Relaxed crystal structures

Li2CaTe2 (P-3m1), relaxed in r2SCAN:
{"group": "P-3m1", "cell": {"a": 4.554, "c": 7.444}, "sites": [["Ca", "1a", 0, 0, 0], ["Li", "2d", "1/3", "2/3", 0.6254], ["Te", "2d", "1/3", "2/3", 0.2465]]}

LiCa2NTe (P4/mmm), relaxed in r2SCAN:
{"group": "P4/mmm", "cell": {"a": 4.875, "c": 4.273}, "sites": [["N", "1a", 0, 0, 0], ["Li", "1b", 0, 0, 0.5], ["Ca", "2f", 0, 0.5, 0], ["Te", "1d", 0.5, 0.5, 0.5]]}

CaMgBeN2 (C2/m), relaxed in r2SCAN:
{"group": "C2/m", "cell": {"a": 11.596, "b": 3.342, "c": 6.704, "beta": 106.04}, "sites": [["Be", "2a", 0, 0, 0], ["Be", "2c", 0, 0, 0.5], ["N", "4i", 0.1372, 0, 0.0536], ["N", "4i", 0.1358, 0, 0.591], ["Mg", "4i", 0.6658, 0, 0.8385], ["Ca", "4i", 0.6533, 0, 0.3252]]}

CaZnBeN2 (Fmmm), relaxed in r2SCAN:
{"group": "Fmmm", "cell": {"a": 8.587, "b": 8.437, "c": 6.808}, "sites": [["Ca", "8f", 0.25, 0.25, 0.25], ["N", "8g", 0.1508, 0, 0], ["Zn", "8g", 0.366, 0, 0], ["Be", "8h", 0, 0.1214, 0], ["N", "8h", 0, 0.3108, 0]]}

SrCaBeN2 (P4/mmm), relaxed in r2SCAN:
{"group": "P4/mmm", "cell": {"a": 3.697, "c": 11.657}, "sites": [["Be", "1a", 0, 0, 0], ["Be", "1d", 0.5, 0.5, 0.5], ["N", "2g", 0, 0, 0.132], ["N", "2h", 0.5, 0.5, 0.3682], ["Ca", "2h", 0.5, 0.5, 0.156], ["Sr", "2g", 0, 0, 0.348]]}
